Relaxed surfaces of Mg3Sb2 (P-3m1)

Miller indices refer to the conventional cell with roughly a = 4.6 Å, c = 7.2 Å. A slab's termination, or an adsorbate's site, needn't be the most stable one. Unless it was free, the lattice is the bulk crystal's, which may come from another functional.

A (0001) slab (12 Mg and 8 Sb atoms), relaxed in r2SCAN:
20
Lattice="4.5675 0 0 0 7.9111 0 0 0 28.8075" pbc="T T F"
Mg 0 0.054 8.088
Sb 0 2.636 8.804
Sb 2.284 6.568 8.778
Mg 0 5.164 9.774
Mg 2.284 1.42 9.865
Mg 0 2.573 11.746
Mg 2.284 6.624 11.739
Sb 0 5.26 12.682
Sb 2.284 1.299 12.806
Mg 0 0.025 14.422
Mg 2.284 3.931 14.385
Sb 0 2.657 16.001
Sb 2.284 6.607 16.126
Mg 2.284 1.383 17.062
Mg 0 5.243 17.069
Mg 0 2.535 18.942
Mg 2.284 6.703 19.033
Sb 2.284 1.319 20.003
Sb 0 5.299 20.029
Mg 2.284 3.901 20.72

A (0001) slab (6 Mg and 4 Sb atoms), relaxed in r2SCAN:
10
Lattice="4.5675 0 0 -2.2837 3.9555 0 0 0 26.872" pbc="T T F"
Mg 0 2.637 7.418
Sb 2.284 1.319 8.069
Mg 0 0 9.839
Sb 0 2.637 11.474
Mg 2.284 1.319 12.467
Mg 0 2.637 14.405
Sb 2.284 1.319 15.398
Mg 0 0 17.033
Sb 0 2.637 18.803
Mg 2.284 1.319 19.454

A (01-11) slab (15 Mg and 10 Sb atoms), relaxed in r2SCAN:
25
Lattice="4.5675 0 0 -2.2837 8.2534 0 0 0 30.2915" pbc="T T F"
Mg 2.284 4.745 7.383
Sb 0 6.264 7.752
Sb 2.284 2.093 8.346
Mg 0 0.094 8.481
Mg 0 3.557 9.22
Mg 0 6.51 10.59
Sb 2.284 8.041 11.345
Mg 2.284 1.946 11.455
Sb 0 3.958 12.016
Mg 2.284 5.457 12.728
Mg 0 0.212 14.127
Sb 2.284 1.711 14.788
Mg 0 3.791 15.146
Sb 2.284 5.872 15.503
Mg 0 7.371 16.165
Mg 2.284 2.126 17.563
Sb 0 3.625 18.275
Mg 2.284 5.637 18.836
Sb 0 7.795 18.947
Mg 0 1.073 19.702
Mg 0 4.026 21.071
Mg 0 7.489 21.81
Sb 2.284 5.49 21.946
Sb 0 1.319 22.539
Mg 2.284 2.838 22.909

A (01-12) slab (36 Mg and 24 Sb atoms), relaxed in r2SCAN:
60
Lattice="9.1349 0 0 0 10.7265 0 0 0 30.3474" pbc="T T F"
Sb 2.215 8.423 7.338
Sb 6.92 8.423 7.338
Mg 0 6.738 7.458
Mg 4.567 7.101 7.576
Mg 0 9.969 7.758
Sb 4.567 4.935 9.339
Sb 0 4.725 9.38
Mg 2.212 6.52 9.665
Mg 6.923 6.52 9.665
Mg 2.406 9.828 9.875
Mg 6.729 9.828 9.875
Sb 0 0.806 10.051
Sb 4.567 0.912 10.144
Mg 2.379 3.005 10.092
Mg 6.756 3.005 10.092
Sb 2.305 7.913 12.126
Sb 6.83 7.913 12.126
Mg 0 9.518 12.212
Mg 0 5.779 12.295
Mg 4.567 5.856 12.258
Mg 4.567 9.622 12.326
Mg 0 2.044 12.649
Mg 4.567 2.07 12.727
Sb 2.261 3.728 12.895
Sb 6.874 3.728 12.895
Sb 0 0.051 14.753
Sb 4.567 0.101 14.88
Mg 2.259 1.698 15.005
Mg 6.876 1.698 15.005
Mg 2.278 8.752 15.174
Mg 6.857 8.752 15.174
Mg 2.259 5.079 15.343
Mg 6.876 5.079 15.343
Sb 4.567 6.676 15.467
Sb 0 6.726 15.594
Sb 2.261 3.049 17.453
Sb 6.874 3.049 17.453
Mg 4.567 4.707 17.621
Mg 0 4.733 17.698
Mg 4.567 7.882 18.021
Mg 4.567 0.922 18.089
Mg 0 0.998 18.053
Mg 0 7.986 18.135
Sb 2.305 9.591 18.221
Sb 6.83 9.591 18.221
Sb 4.567 5.865 20.203
Mg 2.379 3.773 20.255
Mg 6.756 3.773 20.255
Sb 0 5.972 20.296
Mg 2.406 7.676 20.473
Mg 6.729 7.676 20.473
Mg 2.212 0.258 20.682
Mg 6.923 0.258 20.682
Sb 4.567 1.843 21.009
Sb 0 2.053 20.967
Mg 0 7.535 22.589
Mg 4.567 10.402 22.771
Mg 0 0.04 22.889
Sb 2.215 9.081 23.009
Sb 6.92 9.081 23.009

A (10-11) slab (15 Mg and 10 Sb atoms), relaxed in r2SCAN:
25
Lattice="4.5675 0 0 2.2837 8.2534 0 0 0 31.2474" pbc="T T F"
Sb 2.284 0.116 6.993
Mg 4.567 0.405 8.427
Mg 2.284 2.462 8.589
Mg 4.567 6.427 9.093
Sb 4.567 3.544 9.847
Sb 2.284 7.063 10.831
Mg 4.567 1.559 11.9
Mg 2.284 4.389 12.071
Mg 4.567 7.411 12.402
Sb 2.284 1.77 13.602
Sb 4.567 5.219 14.146
Mg 4.567 7.879 15.514
Mg 4.567 2.566 15.624
Mg 2.284 5.506 15.734
Sb 2.284 8.166 17.102
Sb 2.284 3.362 17.646
Mg 2.284 5.975 18.845
Mg 2.284 0.743 19.176
Mg 4.567 3.574 19.347
Sb 4.567 6.323 20.417
Sb 4.567 1.588 21.4
Mg 2.284 6.958 22.155
Mg 2.284 2.67 22.659
Mg 4.567 4.727 22.82
Sb 2.284 5.016 24.254
